Relaxed structures from a DFT study of Ti on Si's site at the antiphase boundary on (110) in SiC (F-43m)

They can include metastable forms and reference structures, such as a clean host or a free molecule. Learned potentials proposed many of the starting structures, and made any amorphous part.

A guest at one site (C176Si175Ti), relaxed in r2SCAN:
352
Lattice="6.1609 -8.7129 0 6.1609 8.7129 0 0 0 34.0665" pbc="T T T"
Si 4.601 -6.328 0.672
Ti 7.701 -6.328 0.67
C 6.069 -5.173 0.679
Si 1.54 -1.971 0.671
Si 4.62 -1.972 0.671
Si 7.701 -1.973 0.672
Si 10.782 -1.972 0.671
C 3.081 -0.883 0.678
C 6.161 -0.884 0.678
C 9.241 -0.884 0.678
Si 4.64 2.385 0.672
Si 7.701 2.383 0.671
C 3.172 3.54 0.679
C 6.174 3.475 0.678
C 9.228 3.475 0.678
C 6.16 7.83 0.678
Si 6.151 -8.52 2.237
Si 3.078 -4.145 2.225
Si 6.15 -4.133 2.234
Si 9.253 -4.133 2.234
C 7.701 -3.058 2.21
C 4.613 -3.047 2.218
Si 3.09 0.193 2.237
Si 6.162 0.206 2.225
Si 9.24 0.206 2.225
C 4.623 1.295 2.208
C 7.701 1.295 2.207
C 10.78 1.295 2.208
Si 6.163 4.567 2.225
C 4.629 5.666 2.218
C 7.701 5.657 2.209
C 1.54 1.23 2.298
Si 4.62 -6.328 3.742
Si 1.54 -1.972 3.747
Si 7.701 -1.97 3.745
Si 4.621 2.385 3.742
Si 7.701 2.385 3.741
Si 7.701 -6.329 3.764
C 6.16 -5.24 3.781
Si 4.621 -1.971 3.753
Si 10.781 -1.971 3.753
C 3.087 -0.893 3.792
C 6.161 -0.884 3.781
C 9.241 -0.884 3.781
C 3.081 3.473 3.781
C 6.161 3.472 3.777
C 9.241 3.472 3.777
C 6.155 7.82 3.792
Si 6.161 -8.501 5.338
Si 3.081 -4.146 5.332
Si 6.161 -4.146 5.336
Si 9.241 -4.146 5.336
C 4.623 -3.066 5.262
C 7.701 -3.064 5.258
Si 3.08 0.212 5.338
Si 6.161 0.213 5.332
Si 9.241 0.213 5.332
C 1.54 1.296 5.279
C 4.62 1.294 5.257
C 7.701 1.295 5.256
C 10.782 1.294 5.257
Si 6.16 4.567 5.332
C 4.619 5.646 5.262
C 7.701 5.648 5.259
Si 4.621 -6.338 6.783
Si 7.701 -6.337 6.796
Si 1.54 -1.983 6.783
Si 4.621 -1.982 6.784
Si 7.701 -1.982 6.782
Si 10.781 -1.982 6.784
Si 4.62 2.374 6.783
Si 7.701 2.374 6.782
C 6.161 -5.245 6.916
C 3.081 -0.889 6.915
C 6.161 -0.888 6.912
C 9.241 -0.888 6.912
C 3.08 3.468 6.916
C 6.161 3.467 6.912
C 9.241 3.467 6.912
C 6.161 7.824 6.915
C 6.161 -4.556 8.401
C 3.08 -0.202 8.401
C 6.161 -0.201 8.398
C 9.241 -0.201 8.398
C 3.08 4.157 8.401
C 6.161 4.156 8.398
C 9.242 4.156 8.398
C 6.161 8.511 8.401
Si 4.621 -3.463 8.53
Si 7.701 -3.463 8.53
Si 1.54 0.892 8.535
Si 4.62 0.892 8.529
Si 7.701 0.893 8.528
Si 10.782 0.892 8.529
Si 4.621 5.249 8.53
Si 7.701 5.249 8.529
Si 6.161 -5.657 9.98
Si 3.08 -1.301 9.98
Si 6.161 -1.3 9.979
Si 9.241 -1.3 9.979
Si 3.08 3.056 9.98
Si 6.161 3.056 9.978
Si 9.241 3.056 9.978
Si 6.161 7.412 9.98
C 4.621 -2.382 10.054
C 7.701 -2.382 10.053
C 1.54 1.974 10.057
C 4.621 1.974 10.053
C 7.701 1.974 10.052
C 10.782 1.974 10.053
C 4.621 6.331 10.054
C 7.701 6.33 10.053
C 6.161 -4.56 11.531
C 3.08 -0.204 11.531
C 6.161 -0.204 11.53
C 9.241 -0.204 11.53
C 3.08 4.153 11.531
C 6.161 4.152 11.53
C 9.241 4.152 11.53
C 6.161 8.509 11.531
Si 4.621 -3.474 11.566
Si 7.701 -3.474 11.566
Si 1.54 0.883 11.568
Si 4.621 0.883 11.566
Si 7.701 0.883 11.565
Si 10.782 0.883 11.566
Si 4.621 5.239 11.566
Si 7.701 5.239 11.566
Si 6.161 -5.653 13.083
C 4.621 -2.385 13.099
C 7.701 -2.385 13.098
Si 3.08 -1.297 13.082
Si 6.161 -1.297 13.082
Si 9.241 -1.297 13.082
C 1.54 1.972 13.1
C 4.621 1.972 13.098
C 7.701 1.972 13.098
C 10.782 1.972 13.098
Si 3.08 3.059 13.083
Si 6.161 3.059 13.082
Si 9.241 3.059 13.082
C 4.621 6.328 13.099
C 7.701 6.328 13.098
Si 6.161 7.416 13.082
C 6.161 -4.562 14.625
Si 4.621 -3.473 14.632
Si 7.701 -3.473 14.632
C 3.08 -0.206 14.625
C 6.161 -0.206 14.625
C 9.241 -0.206 14.625
Si 1.54 0.884 14.633
Si 4.621 0.884 14.632
Si 7.701 0.884 14.632
Si 10.782 0.884 14.632
C 3.08 4.151 14.625
C 6.161 4.151 14.625
C 9.241 4.151 14.625
Si 4.621 5.24 14.632
Si 7.701 5.24 14.632
C 6.161 8.507 14.625
Si 6.161 -5.652 16.168
C 4.621 -2.385 16.168
C 7.701 -2.384 16.168
Si 3.08 -1.296 16.168
Si 6.161 -1.296 16.168
Si 9.241 -1.296 16.168
C 1.54 1.972 16.169
C 4.621 1.972 16.168
C 7.701 1.972 16.168
C 10.782 1.972 16.168
Si 3.08 3.06 16.168
Si 6.161 3.06 16.168
Si 9.241 3.06 16.168
C 4.621 6.328 16.168
C 7.701 6.328 16.168
Si 6.161 7.417 16.168
C 6.161 -4.562 17.712
Si 4.621 -3.473 17.705
Si 7.701 -3.473 17.705
C 3.08 -0.206 17.712
C 6.161 -0.206 17.712
C 9.241 -0.206 17.712
Si 1.54 0.883 17.705
Si 4.621 0.883 17.705
Si 7.701 0.884 17.705
Si 10.782 0.883 17.705
C 3.08 4.151 17.712
C 6.161 4.151 17.712
C 9.241 4.151 17.712
Si 4.621 5.24 17.705
Si 7.701 5.24 17.705
C 6.161 8.507 17.712
C 4.621 -2.385 19.238
C 7.701 -2.385 19.238
C 1.54 1.972 19.238
C 4.621 1.972 19.238
C 7.701 1.972 19.238
C 10.782 1.972 19.238
C 4.621 6.328 19.238
C 7.701 6.328 19.238
Si 6.161 -5.654 19.255
Si 3.08 -1.297 19.255
Si 6.161 -1.297 19.255
Si 9.241 -1.297 19.255
Si 3.08 3.059 19.255
Si 6.161 3.059 19.255
Si 9.241 3.059 19.255
Si 6.161 7.416 19.255
C 6.161 -4.561 20.806
Si 4.621 -3.474 20.77
Si 7.701 -3.474 20.771
C 3.08 -0.204 20.806
C 6.161 -0.204 20.806
C 9.241 -0.204 20.806
Si 1.54 0.882 20.77
Si 4.621 0.883 20.771
Si 7.701 0.883 20.771
Si 10.782 0.883 20.771
C 3.08 4.152 20.806
C 6.161 4.152 20.807
C 9.241 4.152 20.807
Si 4.621 5.239 20.77
Si 7.701 5.239 20.771
C 6.161 8.509 20.806
C 4.621 -2.382 22.283
C 7.701 -2.382 22.283
C 1.54 1.974 22.282
C 4.621 1.974 22.283
C 7.701 1.974 22.284
C 10.782 1.974 22.283
C 4.621 6.331 22.283
C 7.701 6.33 22.283
Si 6.161 -5.657 22.357
Si 3.08 -1.301 22.357
Si 6.161 -1.301 22.358
Si 9.241 -1.301 22.358
Si 3.08 3.056 22.357
Si 6.161 3.056 22.358
Si 9.241 3.056 22.358
Si 6.161 7.412 22.357
Si 4.621 -3.464 23.807
Si 7.701 -3.464 23.807
Si 1.54 0.892 23.805
Si 4.621 0.892 23.807
Si 7.701 0.893 23.808
Si 10.782 0.892 23.807
Si 4.621 5.249 23.807
Si 7.701 5.249 23.807
C 6.161 -4.557 23.936
C 3.08 -0.201 23.936
C 6.161 -0.201 23.938
C 9.241 -0.201 23.938
C 3.08 4.156 23.936
C 6.161 4.155 23.938
C 9.241 4.155 23.938
C 6.161 8.512 23.936
C 6.161 -5.245 25.422
C 3.081 -0.889 25.422
C 6.161 -0.888 25.423
C 9.241 -0.888 25.423
C 3.08 3.468 25.422
C 6.161 3.467 25.424
C 9.241 3.467 25.424
C 6.161 7.824 25.422
Si 7.701 -6.338 25.548
Si 4.621 -6.339 25.553
Si 1.54 -1.983 25.553
Si 4.621 -1.982 25.552
Si 7.701 -1.982 25.553
Si 10.781 -1.982 25.552
Si 4.62 2.374 25.553
Si 7.701 2.374 25.554
Si 6.161 -8.502 27
Si 3.081 -4.146 27.003
Si 6.161 -4.145 27.001
Si 9.241 -4.145 27.001
Si 3.08 0.211 27
Si 6.161 0.211 27.004
Si 9.241 0.211 27.004
Si 6.161 4.567 27.003
C 4.621 -3.064 27.076
C 7.701 -3.063 27.077
C 1.54 1.292 27.069
C 4.62 1.293 27.077
C 7.701 1.293 27.078
C 10.782 1.293 27.077
C 4.621 5.649 27.076
C 7.701 5.649 27.077
Si 4.621 -6.328 28.59
Si 7.701 -6.328 28.579
C 6.161 -5.242 28.551
Si 1.54 -1.973 28.59
Si 4.621 -1.973 28.589
Si 7.701 -1.972 28.591
Si 10.781 -1.973 28.589
C 3.081 -0.886 28.552
C 6.161 -0.885 28.556
C 9.241 -0.885 28.556
Si 4.62 2.384 28.59
Si 7.701 2.384 28.592
C 3.08 3.471 28.551
C 6.161 3.471 28.555
C 9.241 3.471 28.555
C 6.161 7.827 28.552
Si 6.161 -8.505 30.102
Si 3.081 -4.15 30.108
Si 6.161 -4.15 30.104
Si 9.241 -4.15 30.104
C 4.623 -3.064 30.12
C 7.701 -3.061 30.124
Si 3.08 0.208 30.102
Si 6.161 0.209 30.108
Si 9.241 0.209 30.108
C 1.54 1.298 30.103
C 4.62 1.296 30.124
C 7.701 1.297 30.126
C 10.782 1.296 30.124
Si 6.16 4.563 30.108
C 4.619 5.649 30.12
C 7.701 5.65 30.123
Si 7.701 -6.331 31.638
C 3.087 -0.892 31.64
C 6.154 7.821 31.64
Si 4.62 -6.329 31.66
C 6.16 -5.239 31.651
Si 1.54 -1.974 31.656
Si 4.621 -1.973 31.65
Si 7.701 -1.972 31.658
Si 10.781 -1.973 31.65
C 6.161 -0.883 31.651
C 9.241 -0.883 31.651
Si 4.621 2.384 31.66
Si 7.701 2.384 31.661
C 3.081 3.474 31.651
C 6.161 3.474 31.654
C 9.241 3.474 31.654
C 1.54 1.229 33.106
Si 6.152 -8.521 33.186
Si 3.078 -4.147 33.198
Si 6.15 -4.135 33.189
Si 9.252 -4.135 33.189
C 7.701 -3.058 33.197
C 4.613 -3.048 33.189
Si 3.09 0.192 33.186
Si 6.163 0.205 33.198
Si 9.24 0.205 33.198
C 4.623 1.295 33.198
C 7.701 1.295 33.199
C 10.78 1.295 33.198
Si 6.163 4.566 33.198
C 4.628 5.665 33.189
C 7.701 5.656 33.198

A guest at one site (C176Si175Ti), relaxed in r2SCAN:
352
Lattice="6.1609 -8.7129 0 6.1609 8.7129 0 0 0 34.0665" pbc="T T T"
Si 4.621 -6.329 0.671
Si 7.701 -6.329 0.671
C 6.161 -5.24 0.678
Si 1.54 -1.972 0.671
Si 4.621 -1.972 0.671
Si 7.701 -1.972 0.671
Si 10.782 -1.972 0.671
C 3.081 -0.883 0.678
C 6.161 -0.883 0.678
C 9.242 -0.883 0.678
Si 4.621 2.384 0.671
Si 7.701 2.384 0.671
C 3.081 3.473 0.678
C 6.161 3.473 0.678
C 9.242 3.473 0.678
C 6.161 7.83 0.678
Si 6.161 -8.505 2.221
Si 3.081 -4.148 2.221
Si 6.161 -4.148 2.22
Si 9.242 -4.148 2.221
C 4.621 -3.06 2.204
C 7.701 -3.06 2.204
Si 3.081 0.208 2.221
Si 6.161 0.208 2.221
Si 9.242 0.208 2.221
C 1.54 1.296 2.204
C 4.621 1.296 2.205
C 7.701 1.296 2.205
C 10.782 1.296 2.204
Si 6.161 4.565 2.221
C 4.621 5.652 2.205
C 7.701 5.652 2.205
Si 4.621 -6.328 3.736
Si 7.701 -6.328 3.736
Si 1.541 -1.972 3.737
Si 4.621 -1.971 3.736
Si 7.701 -1.971 3.736
Si 10.782 -1.972 3.737
Si 4.621 2.385 3.737
Si 7.701 2.385 3.737
C 6.161 -5.241 3.771
C 3.081 -0.885 3.772
C 6.161 -0.884 3.773
C 9.242 -0.885 3.772
C 3.081 3.472 3.773
C 6.161 3.472 3.773
C 9.242 3.472 3.773
C 6.161 7.828 3.773
C 4.621 -3.063 5.249
C 7.701 -3.063 5.249
C 1.541 1.293 5.249
C 10.782 1.293 5.249
C 4.621 5.65 5.25
C 7.701 5.65 5.25
Si 6.161 -8.501 5.324
Si 3.081 -4.145 5.324
Si 6.161 -4.144 5.321
Si 9.241 -4.145 5.324
Si 3.081 0.212 5.324
Si 6.161 0.212 5.324
Si 9.242 0.212 5.324
C 4.621 1.294 5.25
C 7.701 1.294 5.25
Si 6.161 4.568 5.325
Si 4.621 -6.338 6.772
Si 7.701 -6.338 6.772
Si 1.541 -1.982 6.774
Si 4.621 -1.981 6.773
Si 7.702 -1.981 6.773
Si 10.782 -1.982 6.774
Si 4.621 2.375 6.774
Si 7.702 2.375 6.774
C 6.161 -5.244 6.898
C 3.081 -0.888 6.903
C 6.161 -0.888 6.904
C 9.242 -0.888 6.903
C 3.08 3.468 6.904
C 6.161 3.469 6.905
C 9.242 3.468 6.904
C 6.161 7.825 6.904
C 6.161 -4.557 8.382
C 3.081 -0.2 8.388
C 6.161 -0.2 8.389
C 9.242 -0.2 8.388
C 3.081 4.156 8.39
C 6.161 4.156 8.391
C 9.242 4.156 8.39
C 6.161 8.512 8.39
Si 4.621 -3.463 8.517
Si 7.702 -3.463 8.517
Si 1.54 0.893 8.518
Si 4.621 0.894 8.52
Si 7.702 0.894 8.52
Si 10.782 0.893 8.518
Si 4.621 5.25 8.52
Si 7.701 5.25 8.52
Si 6.161 -5.657 9.957
C 4.621 -2.381 10.041
C 7.702 -2.381 10.041
Si 3.08 -1.3 9.968
Si 6.161 -1.299 9.969
Si 9.242 -1.3 9.968
C 1.54 1.975 10.04
C 4.621 1.975 10.045
C 7.702 1.975 10.045
C 10.782 1.975 10.04
Si 3.08 3.056 9.969
Si 6.161 3.056 9.971
Si 9.242 3.056 9.969
C 4.621 6.33 10.045
C 7.702 6.33 10.045
Si 6.161 7.412 9.97
C 6.161 -4.562 11.5
C 3.079 -0.201 11.518
C 6.161 -0.202 11.521
C 9.244 -0.201 11.518
C 3.08 4.152 11.522
C 6.161 4.151 11.524
C 9.242 4.152 11.522
C 6.161 8.509 11.522
Si 4.621 -3.474 11.552
Si 7.701 -3.474 11.552
Si 1.54 0.884 11.554
Si 4.62 0.884 11.558
Si 7.702 0.884 11.558
Si 10.782 0.884 11.554
Si 4.621 5.239 11.558
Si 7.701 5.239 11.558
Si 6.161 -5.651 13.051
C 4.614 -2.376 13.079
C 7.708 -2.376 13.079
Si 3.08 -1.296 13.066
Si 6.161 -1.296 13.072
Si 9.243 -1.296 13.066
C 1.541 1.97 13.09
C 4.621 1.971 13.094
C 7.701 1.971 13.094
C 10.782 1.97 13.09
Si 3.081 3.059 13.076
Si 6.161 3.059 13.078
Si 9.241 3.059 13.076
C 4.621 6.328 13.091
C 7.701 6.328 13.091
Si 6.161 7.415 13.074
C 6.161 -4.499 14.523
Si 4.612 -3.458 14.615
Si 7.71 -3.458 14.615
C 3.088 -0.218 14.612
C 6.161 -0.21 14.621
C 9.234 -0.218 14.612
Si 1.551 0.869 14.618
Si 4.623 0.881 14.628
Si 7.699 0.881 14.628
Si 10.772 0.869 14.618
C 3.083 4.152 14.621
C 6.161 4.152 14.622
C 9.24 4.152 14.621
Si 4.623 5.242 14.628
Si 7.7 5.242 14.628
C 6.161 8.504 14.62
Ti 6.161 -5.646 16.168
C 4.621 -2.386 16.168
C 7.701 -2.386 16.168
Si 3.082 -1.297 16.168
Si 6.161 -1.298 16.168
Si 9.241 -1.297 16.168
C 1.629 1.907 16.168
C 10.693 1.907 16.168
C 4.633 1.97 16.168
C 7.689 1.97 16.168
Si 3.099 3.06 16.168
Si 6.161 3.062 16.168
Si 9.223 3.06 16.168
C 4.621 6.329 16.168
C 7.701 6.329 16.168
Si 6.161 7.417 16.168
Si 4.612 -3.458 17.721
Si 7.71 -3.458 17.721
C 3.088 -0.218 17.724
C 6.161 -0.21 17.715
C 9.234 -0.218 17.724
Si 1.551 0.869 17.718
Si 4.623 0.881 17.708
Si 7.699 0.881 17.708
Si 10.772 0.869 17.718
C 3.083 4.152 17.715
C 6.161 4.152 17.714
C 9.24 4.152 17.715
Si 4.623 5.242 17.708
Si 7.7 5.242 17.708
C 6.161 8.504 17.716
C 6.161 -4.499 17.812
C 1.541 1.97 19.246
C 4.621 1.971 19.242
C 7.701 1.971 19.242
C 10.782 1.97 19.246
C 4.621 6.328 19.245
C 7.701 6.328 19.245
Si 6.161 -5.652 19.285
C 4.614 -2.376 19.257
C 7.708 -2.376 19.257
Si 3.08 -1.296 19.27
Si 6.161 -1.296 19.264
Si 9.243 -1.296 19.27
Si 3.081 3.059 19.26
Si 6.161 3.059 19.258
Si 9.241 3.059 19.26
Si 6.161 7.415 19.262
C 6.161 -4.562 20.836
Si 4.621 -3.474 20.784
Si 7.701 -3.474 20.784
C 3.079 -0.201 20.818
C 6.161 -0.202 20.815
C 9.244 -0.201 20.818
Si 1.54 0.884 20.782
Si 4.62 0.884 20.778
Si 7.702 0.884 20.778
Si 10.782 0.884 20.782
C 3.08 4.152 20.813
C 6.161 4.151 20.812
C 9.242 4.152 20.813
Si 4.621 5.238 20.778
Si 7.701 5.238 20.778
C 6.161 8.509 20.814
C 4.621 -2.381 22.295
C 7.702 -2.381 22.295
C 1.54 1.975 22.296
C 4.621 1.975 22.291
C 7.702 1.975 22.291
C 10.782 1.975 22.296
C 4.621 6.33 22.291
C 7.702 6.33 22.291
Si 6.161 -5.657 22.379
Si 3.08 -1.3 22.368
Si 6.161 -1.299 22.367
Si 9.242 -1.3 22.368
Si 3.08 3.056 22.366
Si 6.161 3.056 22.365
Si 9.242 3.056 22.366
Si 6.161 7.412 22.366
Si 4.621 -3.463 23.819
Si 7.701 -3.463 23.819
Si 1.54 0.893 23.818
Si 4.621 0.894 23.816
Si 7.702 0.894 23.816
Si 10.782 0.893 23.818
Si 4.621 5.25 23.816
Si 7.701 5.25 23.816
C 3.081 -0.2 23.948
C 6.161 -0.2 23.946
C 9.242 -0.2 23.948
C 3.081 4.156 23.946
C 6.161 4.156 23.945
C 9.242 4.156 23.946
C 6.161 8.512 23.946
C 6.161 -4.557 23.954
C 6.161 -5.244 25.437
C 3.081 -0.888 25.433
C 6.161 -0.888 25.432
C 9.242 -0.888 25.433
C 3.08 3.468 25.432
C 6.161 3.469 25.431
C 9.242 3.468 25.432
C 6.161 7.825 25.432
Si 4.621 -6.338 25.564
Si 7.701 -6.338 25.564
Si 1.541 -1.982 25.562
Si 4.621 -1.981 25.563
Si 7.702 -1.981 25.563
Si 10.782 -1.982 25.562
Si 4.621 2.375 25.562
Si 7.702 2.375 25.562
Si 6.161 -8.501 27.012
Si 3.081 -4.145 27.012
Si 6.161 -4.145 27.014
Si 9.241 -4.145 27.012
Si 3.081 0.212 27.012
Si 6.161 0.212 27.012
Si 9.242 0.212 27.012
Si 6.161 4.568 27.011
C 4.621 -3.063 27.087
C 7.701 -3.063 27.087
C 1.541 1.293 27.087
C 4.621 1.293 27.086
C 7.701 1.294 27.086
C 10.782 1.293 27.087
C 4.621 5.65 27.086
C 7.701 5.65 27.086
Si 4.621 -6.328 28.6
Si 7.701 -6.328 28.6
C 6.161 -5.241 28.565
Si 1.541 -1.972 28.599
Si 4.621 -1.971 28.599
Si 7.701 -1.971 28.599
Si 10.782 -1.972 28.599
C 3.081 -0.885 28.564
C 6.161 -0.885 28.563
C 9.242 -0.885 28.564
Si 4.621 2.385 28.599
Si 7.701 2.385 28.599
C 3.081 3.472 28.563
C 6.161 3.472 28.563
C 9.242 3.472 28.563
C 6.161 7.828 28.563
Si 6.161 -8.505 30.115
Si 3.081 -4.148 30.115
Si 6.161 -4.148 30.116
Si 9.242 -4.148 30.115
C 4.621 -3.06 30.132
C 7.701 -3.06 30.132
Si 3.081 0.208 30.115
Si 6.161 0.208 30.115
Si 9.242 0.208 30.115
C 1.54 1.296 30.132
C 4.621 1.296 30.131
C 7.701 1.296 30.131
C 10.782 1.296 30.132
Si 6.161 4.565 30.115
C 4.621 5.652 30.131
C 7.701 5.652 30.131
Si 4.621 -6.329 31.665
Si 7.701 -6.329 31.665
C 6.161 -5.24 31.658
Si 1.541 -1.972 31.665
Si 4.621 -1.972 31.665
Si 7.701 -1.972 31.665
Si 10.782 -1.972 31.665
C 3.081 -0.883 31.658
C 6.161 -0.883 31.658
C 9.242 -0.883 31.658
Si 4.621 2.384 31.665
Si 7.701 2.384 31.665
C 3.081 3.473 31.658
C 6.161 3.473 31.658
C 9.242 3.473 31.658
C 6.161 7.83 31.658
Si 6.161 -8.506 33.201
Si 3.081 -4.149 33.201
Si 6.161 -4.149 33.201
Si 9.242 -4.149 33.201
C 4.621 -3.061 33.201
C 7.701 -3.061 33.201
Si 3.081 0.207 33.201
Si 6.161 0.207 33.201
Si 9.242 0.207 33.201
C 1.54 1.296 33.201
C 4.621 1.296 33.201
C 7.701 1.296 33.201
C 10.782 1.296 33.201
Si 6.161 4.564 33.201
C 4.621 5.652 33.201
C 7.701 5.652 33.201
